Relaxed structures: I4/mcm Ir3Si(101) on Fm-3m Au(111)

4 cells of Ir3Si(101) on 13 of Au(111), with [11-1] along [3-41]; the film is strained by +0.3% and −4.7% in the plane and +2.6% along its normal. The learned potential PET-MAD placed the film on the substrate, for up to three pairs of terminations. DFT then relaxed up to 6 Å on each side of the interface, with the rest of the substrate held and the rest of the film rigid, and the same atoms of each slab alone.

The interface (65 Au, 72 Ir and 24 Si atoms), relaxed in r2SCAN+rVV10:
161
Lattice="-2.9074 10.0714 0 -7.2684 -7.5535 0 0 0 38.4" pbc="T T F"
Au -7.267 -5.878 7.564
Au -5.813 -3.36 7.564
Au -7.267 -0.842 7.564
Au -4.359 -0.842 7.564
Au -1.452 -0.842 7.564
Au -8.721 1.676 7.564
Au -5.813 1.676 7.564
Au -2.906 1.676 7.564
Au -7.267 4.194 7.564
Au -4.359 4.194 7.564
Au -1.452 4.194 7.564
Au -5.813 6.711 7.564
Au -2.906 6.711 7.564
Au -5.814 -5.04 9.992
Au -7.268 -2.522 9.992
Au -4.361 -2.522 9.992
Au -8.722 -0.004 9.992
Au -5.814 -0.004 9.992
Au -2.907 -0.004 9.992
Au -7.268 2.514 9.992
Au -4.361 2.514 9.992
Au -1.454 2.514 9.992
Au -5.814 5.032 9.992
Au -2.907 5.032 9.992
Au -4.361 7.549 9.992
Au -2.907 10.067 9.992
Au -7.268 -4.196 12.363
Au -4.361 -4.196 12.363
Au -8.722 -1.679 12.363
Au -5.815 -1.679 12.363
Au -2.907 -1.679 12.363
Au -7.268 0.839 12.363
Au -4.361 0.839 12.363
Au -1.454 0.839 12.363
Au -8.722 3.357 12.363
Au -5.815 3.357 12.363
Au -2.907 3.357 12.363
Au -4.361 5.875 12.363
Au -2.907 8.393 12.363
Au -7.214 -5.894 14.693
Au -5.789 -3.385 14.728
Au -7.234 -0.842 14.745
Au -4.341 -0.812 14.706
Au -1.483 -0.82 14.749
Au -8.794 1.629 14.703
Au -5.859 1.672 14.72
Au -2.937 1.692 14.7
Au -1.435 4.268 14.657
Au -5.753 6.671 14.685
Au -7.227 4.198 14.803
Au -4.357 4.197 14.773
Au -2.879 6.692 14.764
Au -1.438 2.691 16.841
Au -4.142 -2.54 16.923
Au -7.514 2.343 17.018
Au -5.756 -0.026 17.12
Au -0.157 0.059 17.148
Au -4.531 2.545 17.074
Au -4.284 7.565 17.065
Au -5.788 -5.106 17.17
Au -7.034 -2.592 17.159
Au -8.63 -0.189 17.159
Au -2.953 0.194 17.181
Au -2.938 4.987 17.229
Au -5.82 5.035 17.317
Ir -5.13 -1.925 19.297
Ir -1.419 1.726 19.28
Ir -6.431 3.052 19.317
Ir -2.909 6.857 19.353
Si -2.023 3.964 19.531
Si -3.52 9.075 19.521
Si -5.678 0.283 19.615
Ir -9.102 3.225 19.591
Si -7.192 5.24 19.576
Ir -5.576 6.982 19.556
Ir -7.732 -1.819 19.676
Ir -4.012 1.947 19.689
Ir -6.573 -4.223 19.759
Ir -2.917 -0.461 19.837
Ir -7.973 0.827 19.793
Ir -4.312 4.589 19.775
Ir -4.597 -3.407 21.517
Ir -0.914 0.329 21.527
Ir -2.415 5.378 21.543
Ir -6.048 1.639 21.567
Si -4.669 5.987 21.714
Si -6.847 -2.829 21.764
Ir -4.883 -0.798 21.81
Si -3.164 0.924 21.828
Si -8.309 2.206 21.759
Ir -1.247 2.956 21.767
Ir -6.327 4.249 21.794
Ir -2.694 7.998 21.814
Ir -6.051 -5.615 22.048
Ir -2.413 -1.857 22.058
Ir -7.506 -0.576 22.077
Ir -3.869 3.189 22.075
Ir -6.003 6.182 23.744
Ir -8.188 -2.638 23.755
Ir -4.56 1.15 23.773
Ir -9.636 2.407 23.762
Si -7.441 -5.437 24.017
Ir -5.738 -3.68 24.021
Si -3.807 -1.669 24.022
Si -8.906 -0.414 24.023
Ir -2.103 0.098 24.023
Ir -7.198 1.354 24.046
Si -5.269 3.374 24.025
Ir -3.563 5.131 24.031
Ir -6.062 -1.049 24.317
Ir -2.428 2.728 24.317
Ir -7.515 3.987 24.317
Ir -3.881 7.764 24.317
Ir -7.653 -4.092 26.002
Ir -4.019 -0.315 26.002
Ir -9.107 0.944 26.002
Ir -5.473 4.721 26.002
Ir -6.523 -6.478 26.279
Si -4.816 -4.714 26.287
Ir -2.889 -2.701 26.279
Ir -7.976 -1.442 26.279
Si -1.182 -0.937 26.287
Si -6.269 0.322 26.287
Ir -4.342 2.335 26.279
Si -2.635 4.098 26.287
Ir -5.548 -2.496 26.533
Ir -1.914 1.281 26.533
Ir -7.002 2.54 26.533
Ir -3.368 6.317 26.533
Ir -6.245 -4.563 28.248
Ir -2.611 -0.787 28.248
Ir -7.698 0.472 28.248
Ir -4.064 4.249 28.248
Si -6.94 -2.323 28.541
Ir -5.251 -0.569 28.452
Si -3.306 1.454 28.541
Si -8.394 2.713 28.541
Ir -1.617 3.208 28.452
Ir -6.705 4.467 28.452
Si -4.76 6.49 28.541
Ir -3.071 8.243 28.452
Ir -4.115 -2.955 28.742
Ir -0.48 0.822 28.742
Ir -5.568 2.081 28.742
Ir -1.934 5.858 28.742
Ir -7.163 -0.961 30.504
Ir -3.529 2.816 30.504
Ir -8.617 4.075 30.504
Ir -4.983 7.851 30.504
Ir -6.011 -3.351 30.674
Ir -2.377 0.426 30.674
Ir -7.465 1.684 30.674
Ir -3.83 5.461 30.674
Si -4.367 -1.657 30.812
Si -0.733 2.12 30.812
Si -5.821 3.379 30.812
Si -2.186 7.156 30.812
Ir -4.983 0.585 30.85
Ir -1.349 4.361 30.85
Ir -6.437 5.62 30.85
Ir -2.803 9.397 30.85

The strained slab of I4/mcm Ir3Si(101) alone (72 Ir and 24 Si atoms), relaxed in r2SCAN+rVV10:
96
Lattice="-2.9074 10.0714 0 -7.2684 -7.5535 0 0 0 25.6" pbc="T T F"
Ir -5.075 -1.897 7.036
Ir -1.441 1.88 7.036
Ir -6.529 3.139 7.036
Ir -2.895 6.916 7.036
Si -5.695 0.356 7.086
Si -2.061 4.133 7.086
Si -7.148 5.392 7.086
Si -3.514 9.169 7.086
Ir -7.674 -1.73 7.282
Ir -4.041 2.047 7.282
Ir -9.129 3.306 7.282
Ir -5.494 7.082 7.282
Ir -6.557 -4.143 7.448
Ir -2.923 -0.366 7.448
Ir -8.011 0.893 7.449
Ir -4.377 4.669 7.448
Ir -4.568 -3.403 9.162
Ir -0.933 0.373 9.162
Ir -6.021 1.632 9.162
Ir -2.387 5.409 9.162
Si -6.828 -2.822 9.438
Si -3.194 0.955 9.438
Si -8.281 2.214 9.438
Si -4.647 5.991 9.438
Ir -4.893 -0.773 9.453
Ir -1.259 3.004 9.453
Ir -6.347 4.263 9.453
Ir -2.712 8.04 9.453
Ir -6.058 -5.6 9.696
Ir -2.424 -1.823 9.696
Ir -7.511 -0.564 9.696
Ir -3.877 3.213 9.696
Ir -8.203 -2.612 11.407
Ir -4.569 1.165 11.407
Ir -9.656 2.424 11.407
Ir -6.022 6.201 11.407
Si -7.468 -5.422 11.652
Ir -5.758 -3.667 11.652
Si -3.833 -1.646 11.652
Si -8.921 -0.387 11.652
Ir -2.123 0.11 11.652
Ir -7.211 1.369 11.652
Si -5.287 3.39 11.652
Ir -3.577 5.145 11.652
Ir -6.077 -1.034 11.96
Ir -2.443 2.743 11.96
Ir -7.531 4.002 11.96
Ir -3.897 7.778 11.96
Ir -7.669 -4.077 13.645
Ir -4.035 -0.3 13.645
Ir -9.123 0.959 13.645
Ir -5.488 4.736 13.645
Ir -6.538 -6.463 13.922
Si -4.831 -4.699 13.929
Ir -2.904 -2.686 13.922
Ir -7.992 -1.427 13.922
Si -1.197 -0.922 13.929
Si -6.285 0.336 13.929
Ir -4.358 2.349 13.922
Si -2.651 4.113 13.929
Ir -5.564 -2.481 14.176
Ir -1.93 1.296 14.176
Ir -7.018 2.555 14.176
Ir -3.383 6.332 14.176
Ir -6.26 -4.548 15.89
Ir -2.626 -0.772 15.89
Ir -7.714 0.487 15.89
Ir -4.08 4.264 15.89
Ir -5.267 -0.554 16.094
Ir -1.633 3.223 16.094
Ir -6.72 4.482 16.094
Ir -3.086 8.258 16.094
Si -6.956 -2.308 16.184
Si -3.322 1.469 16.184
Si -8.41 2.728 16.184
Si -4.775 6.505 16.184
Ir -4.13 -2.94 16.385
Ir -0.496 0.837 16.385
Ir -5.584 2.096 16.385
Ir -1.95 5.873 16.385
Ir -7.179 -0.946 18.147
Ir -3.545 2.831 18.147
Ir -8.633 4.09 18.147
Ir -4.998 7.866 18.147
Ir -6.027 -3.336 18.317
Ir -2.392 0.44 18.317
Ir -7.48 1.699 18.317
Ir -3.846 5.476 18.317
Si -4.382 -1.642 18.454
Ir -4.999 0.6 18.493
Si -0.748 2.135 18.454
Si -5.836 3.394 18.454
Ir -1.365 4.376 18.493
Ir -6.452 5.635 18.493
Si -2.202 7.171 18.454
Ir -2.818 9.412 18.493
